Relaxed structures from a DFT study of an adlayer of SiCl on Pt(111)

They can include metastable forms and reference structures, such as a clean host or a free molecule. Learned potentials proposed many of the starting structures, and made any amorphous part.

A slab (Cl11Pt76Si11), relaxed in rev-vdW-DF2 with the first 38 atoms held:
98
Lattice="12.1874 0 0 -6.0937 10.5546 0 0 0 25" pbc="T T F"
Pt 0 0 6
Pt 4.811 0.555 6
Pt 9.622 1.111 6
Pt 2.245 1.667 6
Pt 7.056 2.222 6
Pt -0.321 2.777 6
Pt 4.49 3.333 6
Pt 9.301 3.889 6
Pt 1.924 4.444 6
Pt 6.735 5 6
Pt -0.641 5.555 6
Pt 4.169 6.111 6
Pt -3.207 6.666 6
Pt 1.604 7.222 6
Pt 6.414 7.777 6
Pt -0.962 8.333 6
Pt 3.849 8.888 6
Pt -3.528 9.444 6
Pt 1.283 9.999 6
Pt 3.207 0.37 8.283
Pt 8.018 0.926 8.283
Pt 0.641 1.481 8.283
Pt 5.452 2.037 8.283
Pt 10.263 2.592 8.283
Pt 2.886 3.148 8.283
Pt 7.697 3.703 8.283
Pt 0.321 4.259 8.283
Pt 5.132 4.814 8.283
Pt -2.245 5.37 8.283
Pt 2.566 5.925 8.283
Pt 7.377 6.481 8.283
Pt 0 7.036 8.283
Pt 4.811 7.592 8.283
Pt -2.566 8.147 8.283
Pt 2.245 8.703 8.283
Pt -5.132 9.258 8.283
Pt -0.321 9.814 8.283
Pt 4.49 10.369 8.283
Pt 1.665 0.219 10.541
Pt 1.239 3.008 10.543
Pt 5.854 6.278 10.455
Pt 3.175 7.467 10.486
Pt -4.038 7.999 10.51
Pt 6.383 0.752 10.606
Pt 11.189 1.258 10.577
Pt 3.833 1.882 10.628
Pt 8.64 2.361 10.625
Pt 6.093 3.529 10.62
Pt 3.487 4.654 10.584
Pt 8.346 5.113 10.58
Pt -1.587 6.786 10.565
Pt 0.628 8.523 10.565
Pt 5.437 9.128 10.562
Pt -1.288 4.011 10.658
Pt 0.943 5.728 10.728
Pt -1.895 9.65 10.735
Pt 2.854 10.188 10.69
Pt 4.372 6.421 12.614
Pt 6.604 7.737 12.591
Pt 2.086 2.116 12.917
Pt -3.07 6.29 12.897
Pt -5.569 10.381 12.916
Pt 6.787 2.203 13.01
Pt 4.449 3.541 12.958
Pt 9.152 3.591 13.033
Pt -0.667 7.686 12.954
Pt 2.064 7.726 12.98
Pt -0.622 2.275 13.059
Pt 0.684 10.023 13.086
Pt 4.34 0.643 13.182
Pt 9.209 0.758 13.236
Pt -0.494 4.976 13.197
Pt 2.233 4.969 13.386
Pt -3.193 8.881 13.391
Pt 6.673 5.11 13.491
Pt 4.44 8.953 13.568
Si 2.256 0.321 14.398
Si 11.163 0.477 14.531
Si 0.881 3.393 14.453
Si 0.783 6.521 14.451
Si 7.642 7.156 14.529
Si -1.125 9.326 14.488
Si -2.256 5.041 14.645
Si 4.425 5.252 14.554
Si 2.398 9.42 14.557
Si 5.165 2.18 14.651
Si 8.321 2.294 14.717
Cl 2.201 0.341 16.442
Cl 0.911 3.348 16.505
Cl 0.83 6.603 16.491
Cl 7.3 7.464 16.526
Cl -1.076 9.261 16.533
Cl 11.19 0.609 16.575
Cl 4.294 5.631 16.561
Cl 2.253 9.499 16.599
Cl 4.988 2.278 16.675
Cl 8.279 2.412 16.749
Cl -2.259 5.282 16.666

A slab (Cl11Pt76Si11), relaxed in rev-vdW-DF2 with the first 38 atoms held:
98
Lattice="12.1874 0 0 -6.0937 10.5546 0 0 0 25" pbc="T T F"
Pt 0 0 6
Pt 4.811 0.555 6
Pt 9.622 1.111 6
Pt 2.245 1.667 6
Pt 7.056 2.222 6
Pt -0.321 2.777 6
Pt 4.49 3.333 6
Pt 9.301 3.889 6
Pt 1.924 4.444 6
Pt 6.735 5 6
Pt -0.641 5.555 6
Pt 4.169 6.111 6
Pt -3.207 6.666 6
Pt 1.604 7.222 6
Pt 6.414 7.777 6
Pt -0.962 8.333 6
Pt 3.849 8.888 6
Pt -3.528 9.444 6
Pt 1.283 9.999 6
Pt 3.207 0.37 8.283
Pt 8.018 0.926 8.283
Pt 0.641 1.481 8.283
Pt 5.452 2.037 8.283
Pt 10.263 2.592 8.283
Pt 2.886 3.148 8.283
Pt 7.697 3.703 8.283
Pt 0.321 4.259 8.283
Pt 5.132 4.814 8.283
Pt -2.245 5.37 8.283
Pt 2.566 5.925 8.283
Pt 7.377 6.481 8.283
Pt 0 7.036 8.283
Pt 4.811 7.592 8.283
Pt -2.566 8.147 8.283
Pt 2.245 8.703 8.283
Pt -5.132 9.258 8.283
Pt -0.321 9.814 8.283
Pt 4.49 10.369 8.283
Pt 1.665 0.216 10.542
Pt 1.24 3.007 10.543
Pt 5.853 6.277 10.454
Pt 3.174 7.465 10.486
Pt -4.038 7.997 10.51
Pt 6.383 0.751 10.607
Pt 11.189 1.256 10.575
Pt 3.833 1.88 10.629
Pt 8.641 2.36 10.625
Pt 6.092 3.528 10.621
Pt 3.487 4.652 10.585
Pt 8.345 5.111 10.581
Pt -1.587 6.785 10.564
Pt 0.629 8.523 10.565
Pt 5.436 9.126 10.561
Pt -1.288 4.01 10.657
Pt 0.943 5.726 10.726
Pt -1.895 9.649 10.736
Pt 2.854 10.188 10.69
Pt 4.372 6.419 12.614
Pt 6.603 7.735 12.59
Pt 2.085 2.11 12.914
Pt -3.071 6.287 12.899
Pt -5.573 10.377 12.916
Pt 6.782 2.199 13.012
Pt 4.445 3.537 12.961
Pt 9.148 3.587 13.033
Pt -0.668 7.684 12.953
Pt 2.064 7.726 12.979
Pt -0.625 2.273 13.056
Pt 0.681 10.018 13.088
Pt 4.338 0.638 13.183
Pt 9.204 0.756 13.237
Pt -0.495 4.973 13.196
Pt 2.231 4.968 13.381
Pt -3.195 8.877 13.393
Pt 6.672 5.106 13.489
Pt 4.437 8.951 13.566
Si 2.252 0.316 14.399
Si 0.882 3.39 14.45
Si 0.782 6.518 14.449
Si 11.16 0.477 14.529
Si 7.64 7.151 14.529
Si -1.127 9.321 14.49
Si -2.256 5.036 14.644
Si 4.424 5.249 14.554
Si 2.395 9.418 14.559
Si 5.16 2.174 14.653
Si 8.315 2.292 14.719
Cl 2.196 0.331 16.443
Cl 0.913 3.343 16.501
Cl 0.831 6.597 16.488
Cl 7.302 7.455 16.527
Cl -1.077 9.256 16.536
Cl 11.185 0.609 16.573
Cl 4.296 5.627 16.562
Cl 2.251 9.495 16.6
Cl 4.98 2.272 16.676
Cl -2.257 5.272 16.666
Cl 8.27 2.409 16.751

A slab (Cl11Pt76Si11), relaxed in rev-vdW-DF2 with the first 38 atoms held:
98
Lattice="12.1874 0 0 -6.0937 10.5546 0 0 0 25" pbc="T T F"
Pt 0 0 6
Pt 4.811 0.555 6
Pt 9.622 1.111 6
Pt 2.245 1.667 6
Pt 7.056 2.222 6
Pt -0.321 2.777 6
Pt 4.49 3.333 6
Pt 9.301 3.889 6
Pt 1.924 4.444 6
Pt 6.735 5 6
Pt -0.641 5.555 6
Pt 4.169 6.111 6
Pt -3.207 6.666 6
Pt 1.604 7.222 6
Pt 6.414 7.777 6
Pt -0.962 8.333 6
Pt 3.849 8.888 6
Pt -3.528 9.444 6
Pt 1.283 9.999 6
Pt 3.207 0.37 8.283
Pt 8.018 0.926 8.283
Pt 0.641 1.481 8.283
Pt 5.452 2.037 8.283
Pt 10.263 2.592 8.283
Pt 2.886 3.148 8.283
Pt 7.697 3.703 8.283
Pt 0.321 4.259 8.283
Pt 5.132 4.814 8.283
Pt -2.245 5.37 8.283
Pt 2.566 5.925 8.283
Pt 7.377 6.481 8.283
Pt 0 7.036 8.283
Pt 4.811 7.592 8.283
Pt -2.566 8.147 8.283
Pt 2.245 8.703 8.283
Pt -5.132 9.258 8.283
Pt -0.321 9.814 8.283
Pt 4.49 10.369 8.283
Pt 1.652 0.173 10.538
Pt 3.807 1.911 10.519
Pt 5.759 6.328 10.547
Pt 5.456 9.039 10.466
Pt -1.958 9.616 10.468
Pt 2.843 10.144 10.526
Pt 6.451 0.795 10.578
Pt 11.268 1.327 10.579
Pt 8.729 2.43 10.593
Pt 6.139 3.541 10.608
Pt 3.53 4.66 10.641
Pt 8.359 5.17 10.608
Pt -1.603 6.793 10.599
Pt 3.181 7.389 10.586
Pt 0.614 8.526 10.599
Pt 1.264 3.025 10.669
Pt -1.236 4.089 10.694
Pt -4.173 7.94 10.676
Pt 0.969 5.754 10.754
Pt 4.671 0.566 12.644
Pt 6.154 10.351 12.623
Pt -1.364 8.432 12.735
Pt 9.74 0.677 12.788
Pt 4.672 7.939 12.794
Pt 2.113 1.659 12.946
Pt 4.566 3.209 12.917
Pt 6.35 5.188 12.908
Pt -3.385 6.522 12.947
Pt 1.724 7.694 12.974
Pt 7.63 2.636 13.11
Pt 0.89 4.369 13.211
Pt 1.076 10.376 13.189
Pt -2.081 4.109 13.294
Pt 3.393 5.62 13.454
Pt -0.398 2.067 13.997
Si 3.198 9.29 13.964
Pt 7.012 8.271 14.071
Pt -3.08 9.941 14.229
Si 5.863 1.711 14.27
Si 2.773 3.419 14.331
Si 8.074 4.693 14.318
Pt -0.876 6.394 14.41
Si 5.389 6.549 14.548
Si 0.092 8.671 14.526
Si 9.437 2.104 14.56
Si 1.481 6.183 14.766
Si 0.922 0.118 14.854
Si -2.89 7.762 14.979
Si -0.592 4.151 15.155
Cl 3.516 9.178 15.992
Cl 5.7 1.842 16.3
Cl 2.715 3.1 16.357
Cl 7.978 4.721 16.358
Cl 9.084 1.71 16.53
Cl 0.116 9.175 16.517
Cl 5.21 6.317 16.579
Cl 1.876 6.296 16.776
Cl 0.481 0.229 16.874
Cl -2.954 7.623 17.05
Cl -0.633 3.94 17.194

A slab (Cl12Pt76Si12), relaxed in rev-vdW-DF2 with the first 38 atoms held:
100
Lattice="12.1874 0 0 -6.0937 10.5546 0 0 0 25" pbc="T T F"
Pt 0 0 6
Pt 4.811 0.555 6
Pt 9.622 1.111 6
Pt 2.245 1.667 6
Pt 7.056 2.222 6
Pt -0.321 2.777 6
Pt 4.49 3.333 6
Pt 9.301 3.889 6
Pt 1.924 4.444 6
Pt 6.735 5 6
Pt -0.641 5.555 6
Pt 4.169 6.111 6
Pt -3.207 6.666 6
Pt 1.604 7.222 6
Pt 6.414 7.777 6
Pt -0.962 8.333 6
Pt 3.849 8.888 6
Pt -3.528 9.444 6
Pt 1.283 9.999 6
Pt 3.207 0.37 8.283
Pt 8.018 0.926 8.283
Pt 0.641 1.481 8.283
Pt 5.452 2.037 8.283
Pt 10.263 2.592 8.283
Pt 2.886 3.148 8.283
Pt 7.697 3.703 8.283
Pt 0.321 4.259 8.283
Pt 5.132 4.814 8.283
Pt -2.245 5.37 8.283
Pt 2.566 5.925 8.283
Pt 7.377 6.481 8.283
Pt 0 7.036 8.283
Pt 4.811 7.592 8.283
Pt -2.566 8.147 8.283
Pt 2.245 8.703 8.283
Pt -5.132 9.258 8.283
Pt -0.321 9.814 8.283
Pt 4.49 10.369 8.283
Pt 8.688 2.436 10.493
Pt 3.443 4.597 10.481
Pt 0.948 5.727 10.547
Pt 5.845 6.328 10.462
Pt 0.699 8.523 10.496
Pt 6.363 0.794 10.564
Pt 11.256 1.274 10.584
Pt 1.301 2.918 10.649
Pt 6.053 3.565 10.561
Pt -1.306 4.046 10.632
Pt -1.611 6.792 10.606
Pt 3.227 7.385 10.645
Pt -4.143 7.908 10.586
Pt 5.455 9.091 10.62
Pt -1.948 9.61 10.631
Pt 2.891 10.131 10.563
Pt 1.599 0.157 10.715
Pt 3.83 1.808 10.67
Pt 8.348 5.179 10.783
Pt 4.855 5.234 12.591
Pt 7.258 2.525 12.686
Pt -0.601 8.167 12.741
Pt 9.531 1.091 12.751
Pt -0.322 2.702 12.913
Pt 3.081 3.357 12.896
Pt -0.426 5.431 12.938
Pt 5.861 7.673 12.927
Pt 1.143 10.206 12.879
Pt 2.217 6.117 12.981
Pt -3.996 9.146 12.97
Pt 4.53 0.311 13.133
Pt 5.678 10.348 13.223
Pt -2.735 6.767 13.344
Pt 3.363 8.754 13.251
Pt 7.371 5.179 13.445
Pt 1.876 1.148 13.472
Si 1.228 4.166 14.02
Si 1.263 7.982 14.057
Si 4.132 6.69 14.232
Pt 9.374 3.343 14.313
Si -2.116 8.943 14.337
Si 6.352 1.179 14.424
Pt 5.436 3.409 14.446
Si 7.478 7.346 14.478
Si 3.694 1.873 14.744
Si -1.774 5.293 14.852
Si 3.937 10.327 14.907
Si 0.294 1.05 15.149
Si 7.453 3.942 15.442
Si 10.444 1.972 15.788
Cl 1.23 4.094 16.103
Cl 1.078 7.773 16.09
Cl 4.218 6.074 16.195
Cl 6.992 0.671 16.346
Cl -1.989 9.107 16.366
Cl 7.263 7.543 16.494
Cl 3.697 1.908 16.814
Cl -1.592 5.804 16.825
Cl 3.973 9.326 16.754
Cl 0.983 0.229 16.923
Cl 7.324 4.27 17.456
Cl 10.255 2.265 17.822

A slab (Cl12Pt76Si12), relaxed in rev-vdW-DF2 with the first 38 atoms held:
100
Lattice="12.1874 0 0 -6.0937 10.5546 0 0 0 25" pbc="T T F"
Pt 0 0 6
Pt 4.811 0.555 6
Pt 9.622 1.111 6
Pt 2.245 1.667 6
Pt 7.056 2.222 6
Pt -0.321 2.777 6
Pt 4.49 3.333 6
Pt 9.301 3.889 6
Pt 1.924 4.444 6
Pt 6.735 5 6
Pt -0.641 5.555 6
Pt 4.169 6.111 6
Pt -3.207 6.666 6
Pt 1.604 7.222 6
Pt 6.414 7.777 6
Pt -0.962 8.333 6
Pt 3.849 8.888 6
Pt -3.528 9.444 6
Pt 1.283 9.999 6
Pt 3.207 0.37 8.283
Pt 8.018 0.926 8.283
Pt 0.641 1.481 8.283
Pt 5.452 2.037 8.283
Pt 10.263 2.592 8.283
Pt 2.886 3.148 8.283
Pt 7.697 3.703 8.283
Pt 0.321 4.259 8.283
Pt 5.132 4.814 8.283
Pt -2.245 5.37 8.283
Pt 2.566 5.925 8.283
Pt 7.377 6.481 8.283
Pt 0 7.036 8.283
Pt 4.811 7.592 8.283
Pt -2.566 8.147 8.283
Pt 2.245 8.703 8.283
Pt -5.132 9.258 8.283
Pt -0.321 9.814 8.283
Pt 4.49 10.369 8.283
Pt 1.606 0.19 10.52
Pt 8.725 2.424 10.522
Pt 1.249 2.983 10.546
Pt 6.076 3.468 10.517
Pt 8.311 5.244 10.519
Pt 0.926 5.725 10.529
Pt 3.243 7.38 10.527
Pt 0.655 8.568 10.53
Pt 5.462 9.028 10.543
Pt -1.883 9.664 10.548
Pt 6.458 0.775 10.642
Pt -1.319 4.1 10.644
Pt 3.529 4.595 10.611
Pt 5.779 6.25 10.645
Pt -1.622 6.886 10.607
Pt 2.927 10.204 10.611
Pt 11.24 1.305 10.706
Pt 3.853 1.845 10.701
Pt -4.173 7.974 10.698
Pt 1.596 7.213 12.742
Pt 1.619 1.729 12.922
Pt 7.598 2.117 12.909
Pt 9.096 4.402 12.917
Pt 1.597 4.468 12.931
Pt 6.367 4.563 12.922
Pt -0.782 8.58 12.931
Pt 3.97 8.585 12.922
Pt -3.16 9.929 12.925
Pt 6.336 9.971 12.92
Pt -0.743 5.84 13.019
Pt 3.947 5.867 13.034
Pt 1.584 9.919 13.025
Pt 5.265 0.785 13.229
Pt 10.041 0.762 13.226
Pt -0.765 3.042 13.225
Pt 3.976 3.121 13.228
Pt -3.139 7.188 13.215
Pt 6.379 7.253 13.231
Si -0.089 1.132 14.419
Si 3.269 1.154 14.419
Si 9.312 2.654 14.402
Si 5.982 2.805 14.403
Si 7.774 5.619 14.405
Si -4.485 8.788 14.418
Si 0.114 4.528 14.722
Si 3.067 4.601 14.737
Si -1.402 7.232 14.724
Si 4.651 7.277 14.727
Si 0.016 9.831 14.722
Si 3.119 9.787 14.732
Cl 9.256 2.651 16.449
Cl -0.083 1 16.461
Cl 3.154 1.213 16.461
Cl 6.008 2.855 16.45
Cl 7.809 5.569 16.452
Cl -4.372 8.857 16.46
Cl -0.016 4.334 16.75
Cl -0.088 10.041 16.749
Cl 3.149 4.596 16.776
Cl -1.443 7.172 16.764
Cl 4.892 7.253 16.755
Cl 3.084 9.864 16.772

A slab (Cl12Pt76Si12), relaxed in rev-vdW-DF2 with the first 38 atoms held:
100
Lattice="12.1874 0 0 -6.0937 10.5546 0 0 0 25" pbc="T T F"
Pt 0 0 6
Pt 4.811 0.555 6
Pt 9.622 1.111 6
Pt 2.245 1.667 6
Pt 7.056 2.222 6
Pt -0.321 2.777 6
Pt 4.49 3.333 6
Pt 9.301 3.889 6
Pt 1.924 4.444 6
Pt 6.735 5 6
Pt -0.641 5.555 6
Pt 4.169 6.111 6
Pt -3.207 6.666 6
Pt 1.604 7.222 6
Pt 6.414 7.777 6
Pt -0.962 8.333 6
Pt 3.849 8.888 6
Pt -3.528 9.444 6
Pt 1.283 9.999 6
Pt 3.207 0.37 8.283
Pt 8.018 0.926 8.283
Pt 0.641 1.481 8.283
Pt 5.452 2.037 8.283
Pt 10.263 2.592 8.283
Pt 2.886 3.148 8.283
Pt 7.697 3.703 8.283
Pt 0.321 4.259 8.283
Pt 5.132 4.814 8.283
Pt -2.245 5.37 8.283
Pt 2.566 5.925 8.283
Pt 7.377 6.481 8.283
Pt 0 7.036 8.283
Pt 4.811 7.592 8.283
Pt -2.566 8.147 8.283
Pt 2.245 8.703 8.283
Pt -5.132 9.258 8.283
Pt -0.321 9.814 8.283
Pt 4.49 10.369 8.283
Pt 1.599 0.16 10.528
Pt 8.731 2.411 10.534
Pt 1.238 2.945 10.483
Pt 6.065 3.45 10.51
Pt 8.293 5.234 10.523
Pt 0.933 5.78 10.5
Pt 6.463 0.752 10.65
Pt 3.839 1.798 10.607
Pt -1.298 4.083 10.628
Pt 3.544 4.645 10.638
Pt -1.627 6.888 10.596
Pt 3.242 7.407 10.6
Pt 0.688 8.554 10.594
Pt 5.448 9.022 10.57
Pt -1.859 9.626 10.552
Pt 2.935 10.194 10.635
Pt 11.241 1.287 10.689
Pt 5.758 6.275 10.652
Pt -4.178 7.966 10.686
Pt 1.661 4.428 12.711
Pt 6.415 4.64 12.841
Pt 1.557 1.751 12.906
Pt 7.563 2.136 12.921
Pt 9.188 4.323 12.856
Pt -0.68 5.74 12.945
Pt 1.634 7.183 12.93
Pt 6.403 9.918 12.935
Pt -3.076 10.048 12.916
Pt 3.992 3.166 12.968
Pt -0.71 8.583 13.007
Pt -3.035 7.199 13.145
Pt 4.036 8.461 13.065
Pt 1.637 9.927 13.077
Pt 10.08 0.76 13.157
Pt 6.489 7.261 13.234
Pt 5.29 0.837 13.262
Pt -0.708 3.065 13.424
Pt 3.936 5.73 13.488
Si 5.874 2.958 14.335
Si 7.923 5.597 14.321
Si -0.097 1.045 14.443
Si 3.274 1.396 14.366
Si 9.298 2.59 14.402
Si -4.296 8.8 14.387
Si -1.3 7.111 14.68
Si 3.212 9.809 14.736
Si 0.039 9.91 14.754
Si 0.305 4.531 14.877
Si 2.079 5.987 14.879
Si 4.922 7.234 14.878
Cl 3.026 1.608 16.389
Cl 9.122 2.513 16.438
Cl 5.818 3.188 16.37
Cl 8.049 5.553 16.362
Cl -3.993 8.933 16.409
Cl -0.125 0.743 16.463
Cl -1.214 7.071 16.714
Cl 3.071 9.789 16.767
Cl -0.172 10.156 16.767
Cl -0.02 3.984 16.864
Cl 2.225 6.582 16.878
Cl 5.319 7.341 16.87

A slab (Cl12Pt76Si12), relaxed in rev-vdW-DF2 with the first 38 atoms held:
100
Lattice="12.1874 0 0 -6.0937 10.5546 0 0 0 25" pbc="T T F"
Pt 0 0 6
Pt 4.811 0.555 6
Pt 9.622 1.111 6
Pt 2.245 1.667 6
Pt 7.056 2.222 6
Pt -0.321 2.777 6
Pt 4.49 3.333 6
Pt 9.301 3.889 6
Pt 1.924 4.444 6
Pt 6.735 5 6
Pt -0.641 5.555 6
Pt 4.169 6.111 6
Pt -3.207 6.666 6
Pt 1.604 7.222 6
Pt 6.414 7.777 6
Pt -0.962 8.333 6
Pt 3.849 8.888 6
Pt -3.528 9.444 6
Pt 1.283 9.999 6
Pt 3.207 0.37 8.283
Pt 8.018 0.926 8.283
Pt 0.641 1.481 8.283
Pt 5.452 2.037 8.283
Pt 10.263 2.592 8.283
Pt 2.886 3.148 8.283
Pt 7.697 3.703 8.283
Pt 0.321 4.259 8.283
Pt 5.132 4.814 8.283
Pt -2.245 5.37 8.283
Pt 2.566 5.925 8.283
Pt 7.377 6.481 8.283
Pt 0 7.036 8.283
Pt 4.811 7.592 8.283
Pt -2.566 8.147 8.283
Pt 2.245 8.703 8.283
Pt -5.132 9.258 8.283
Pt -0.321 9.814 8.283
Pt 4.49 10.369 8.283
Pt 0.881 5.787 10.449
Pt 1.561 0.174 10.539
Pt 6.411 0.802 10.547
Pt 1.259 2.926 10.486
Pt 6.094 3.504 10.538
Pt 8.305 5.222 10.537
Pt 0.63 8.542 10.473
Pt -1.954 9.705 10.509
Pt 8.744 2.426 10.565
Pt 5.74 6.22 10.639
Pt -1.669 6.821 10.64
Pt 3.224 7.36 10.606
Pt 5.443 8.988 10.597
Pt 2.959 10.178 10.576
Pt 11.24 1.276 10.709
Pt 3.811 1.929 10.659
Pt -4.202 7.937 10.678
Pt -1.267 4.066 10.751
Pt 3.504 4.64 10.884
Pt 1.206 4.444 12.622
Pt -0.948 8.496 12.713
Pt 1.237 9.977 12.735
Pt 1.355 7.211 12.79
Pt 1.177 1.596 12.909
Pt 7.354 2.2 12.871
Pt 9.164 4.359 12.868
Pt -3.425 9.702 12.851
Pt 4.943 0.719 12.963
Pt 5.671 4.496 12.983
Pt 9.809 0.859 13.117
Pt 3.679 8.525 13.081
Pt 6.047 9.818 13.113
Pt 6.146 7.135 13.172
Pt -3.163 7.026 13.292
Pt 3.412 3.032 13.474
Pt -0.833 3.093 13.817
Pt 3.359 5.714 13.919
Si 7.484 5.379 14.134
Si 2.969 0.914 14.304
Si 5.59 2.514 14.324
Pt -0.784 5.753 14.294
Si -4.656 8.527 14.436
Si 9.064 2.662 14.455
Si 2.573 9.951 14.534
Si -0.449 0.941 14.601
Si -1.51 7.84 14.813
Si 4.593 7.346 14.863
Si 1.331 6.403 14.982
Si 2.604 4.069 15.449
Si 0.241 4.092 15.642
Cl 7.286 5.315 16.192
Cl 5.812 2.176 16.329
Cl 2.736 0.95 16.355
Cl 8.992 2.692 16.497
Cl -4.511 8.552 16.473
Cl -1.292 8.904 16.537
Cl 2.173 10.108 16.516
Cl 11.626 0.58 16.618
Cl 1.433 7.062 16.942
Cl 4.668 7.668 16.867
Cl 3.462 4.194 17.328
Cl -0.294 3.955 17.63

A slab (Cl14Pt76Si14), relaxed in rev-vdW-DF2 with the first 38 atoms held:
104
Lattice="12.1874 0 0 -6.0937 10.5546 0 0 0 25" pbc="T T F"
Pt 0 0 6
Pt 4.811 0.555 6
Pt 9.622 1.111 6
Pt 2.245 1.667 6
Pt 7.056 2.222 6
Pt -0.321 2.777 6
Pt 4.49 3.333 6
Pt 9.301 3.889 6
Pt 1.924 4.444 6
Pt 6.735 5 6
Pt -0.641 5.555 6
Pt 4.169 6.111 6
Pt -3.207 6.666 6
Pt 1.604 7.222 6
Pt 6.414 7.777 6
Pt -0.962 8.333 6
Pt 3.849 8.888 6
Pt -3.528 9.444 6
Pt 1.283 9.999 6
Pt 3.207 0.37 8.283
Pt 8.018 0.926 8.283
Pt 0.641 1.481 8.283
Pt 5.452 2.037 8.283
Pt 10.263 2.592 8.283
Pt 2.886 3.148 8.283
Pt 7.697 3.703 8.283
Pt 0.321 4.259 8.283
Pt 5.132 4.814 8.283
Pt -2.245 5.37 8.283
Pt 2.566 5.925 8.283
Pt 7.377 6.481 8.283
Pt 0 7.036 8.283
Pt 4.811 7.592 8.283
Pt -2.566 8.147 8.283
Pt 2.245 8.703 8.283
Pt -5.132 9.258 8.283
Pt -0.321 9.814 8.283
Pt 4.49 10.369 8.283
Pt 1.574 0.192 10.478
Pt 6.427 0.81 10.516
Pt 11.272 1.364 10.495
Pt -1.603 6.887 10.55
Pt -1.911 9.558 10.511
Pt 2.872 10.127 10.526
Pt 3.817 1.808 10.558
Pt 1.299 2.948 10.599
Pt 6.156 3.561 10.621
Pt -1.281 4.122 10.592
Pt 3.538 4.607 10.631
Pt 8.327 5.182 10.63
Pt 1.013 5.737 10.646
Pt 5.745 6.324 10.624
Pt -4.205 7.943 10.59
Pt 5.416 9.069 10.631
Pt 8.691 2.419 10.682
Pt 3.196 7.392 10.657
Pt 0.647 8.524 10.697
Pt 4.829 0.284 12.688
Pt 10.027 0.691 12.722
Pt -3.608 9.67 12.72
Pt 7.472 0.028 12.848
Pt 0.595 1.046 12.843
Pt 4.679 2.966 12.787
Pt -0.714 5.793 12.795
Pt -3.341 6.613 12.956
Pt 6.459 7.997 13.042
Pt 8.278 3.77 13.114
Pt 1.339 3.938 13.121
Pt 5.993 5.245 13.116
Pt 3.172 5.939 13.074
Pt -1.228 3.096 13.278
Pt 3.62 8.617 13.29
Pt 0.958 7.948 13.38
Si 5.501 9.953 13.946
Pt -1.543 8.451 13.957
Si 8.56 1.729 14.199
Si 3.324 3.884 14.347
Si -2.288 4.973 14.307
Si 1.066 5.919 14.378
Si 4.881 6.871 14.375
Pt 2.822 1.412 14.465
Pt 6.095 1.626 14.644
Si -3.903 8.203 14.696
Si 0.619 2.406 14.753
Si 6.662 3.869 14.878
Si 2.066 9.055 15.088
Cl 5.565 10.049 16.013
Cl 9.358 1.691 16.122
Si -1.241 9.248 16.112
Si -3.556 10.192 16.051
Si 6.825 0.063 16.238
Si 4.414 1.305 16.226
Cl -2.122 4.921 16.33
Cl 3.551 4.206 16.367
Cl 0.867 5.82 16.398
Cl 5.076 6.845 16.383
Cl -4.132 7.231 16.531
Cl 0.304 2.626 16.765
Cl 6.949 4.219 16.886
Cl 2.607 8.34 16.982
Cl -1.175 8.135 17.859
Cl -4.224 10.31 18.026
Cl 7.276 0.456 18.221
Cl 4.367 1.85 18.208

A slab (Cl14Pt76Si14), relaxed in rev-vdW-DF2 with the first 38 atoms held:
104
Lattice="12.1874 0 0 -6.0937 10.5546 0 0 0 25" pbc="T T F"
Pt 0 0 6
Pt 4.811 0.555 6
Pt 9.622 1.111 6
Pt 2.245 1.667 6
Pt 7.056 2.222 6
Pt -0.321 2.777 6
Pt 4.49 3.333 6
Pt 9.301 3.889 6
Pt 1.924 4.444 6
Pt 6.735 5 6
Pt -0.641 5.555 6
Pt 4.169 6.111 6
Pt -3.207 6.666 6
Pt 1.604 7.222 6
Pt 6.414 7.777 6
Pt -0.962 8.333 6
Pt 3.849 8.888 6
Pt -3.528 9.444 6
Pt 1.283 9.999 6
Pt 3.207 0.37 8.283
Pt 8.018 0.926 8.283
Pt 0.641 1.481 8.283
Pt 5.452 2.037 8.283
Pt 10.263 2.592 8.283
Pt 2.886 3.148 8.283
Pt 7.697 3.703 8.283
Pt 0.321 4.259 8.283
Pt 5.132 4.814 8.283
Pt -2.245 5.37 8.283
Pt 2.566 5.925 8.283
Pt 7.377 6.481 8.283
Pt 0 7.036 8.283
Pt 4.811 7.592 8.283
Pt -2.566 8.147 8.283
Pt 2.245 8.703 8.283
Pt -5.132 9.258 8.283
Pt -0.321 9.814 8.283
Pt 4.49 10.369 8.283
Pt 8.66 2.345 10.486
Pt -4.106 7.957 10.529
Pt 0.608 8.45 10.541
Pt -1.949 9.596 10.539
Pt 1.613 0.226 10.625
Pt 6.349 0.756 10.553
Pt 11.228 1.35 10.556
Pt 3.832 1.918 10.595
Pt 1.273 3.057 10.632
Pt -1.265 4.142 10.551
Pt 8.38 5.186 10.589
Pt 0.966 5.788 10.63
Pt 5.853 6.325 10.552
Pt -1.591 6.864 10.637
Pt 3.182 7.462 10.591
Pt 5.459 9.109 10.617
Pt 6.059 3.544 10.662
Pt 3.544 4.715 10.71
Pt 2.907 10.155 10.663
Si 9.166 3.407 12.453
Pt 0.897 9.844 12.694
Pt 4.437 0.368 12.817
Pt 4.562 6.746 12.785
Pt -0.042 0.342 12.905
Pt 7.322 2.02 12.871
Pt 6.884 8.305 12.885
Pt 2.198 1.966 12.953
Pt -0.715 3.004 12.976
Pt 1.828 4.773 13.017
Pt 6.952 5.071 12.952
Pt -2.285 5.483 13.118
Pt 0.047 7.054 13.093
Pt -2.492 8.268 13.089
Pt 4.447 3.74 13.234
Pt 3.399 10.474 13.3
Si -3.878 10.195 13.644
Si 4.803 8.767 14.026
Si 8.102 6.738 14.146
Si -0.169 4.964 14.214
Pt 2.464 7.875 14.23
Si 3.434 5.662 14.482
Si 10.883 1.48 14.652
Si 6.846 3.544 14.657
Si 3.346 2.378 14.902
Si -0.955 8.227 14.863
Pt 5.533 1.671 14.973
Pt 8.633 1.419 15.337
Pt 0.609 9.822 15.335
Cl -3.819 10.166 15.737
Cl 5.287 8.834 16.073
Cl 7.705 6.794 16.159
Cl 8.247 3.758 16.302
Cl -0.129 4.829 16.254
Cl 4.369 5.544 16.338
Cl -0.187 1.596 16.361
Si 2.245 8.585 16.461
Cl 2.589 2.94 16.717
Cl -1.543 7.573 16.724
Si 5.606 0.584 17.052
Si 9.05 0.155 17.297
Cl 1.893 7.232 17.969
Cl 3.988 0.103 18.263
Cl 10.575 0.024 18.72
Si 7.28 0.851 18.674
Cl 7.504 2.73 19.5
Cl 0.87 10.085 20.226
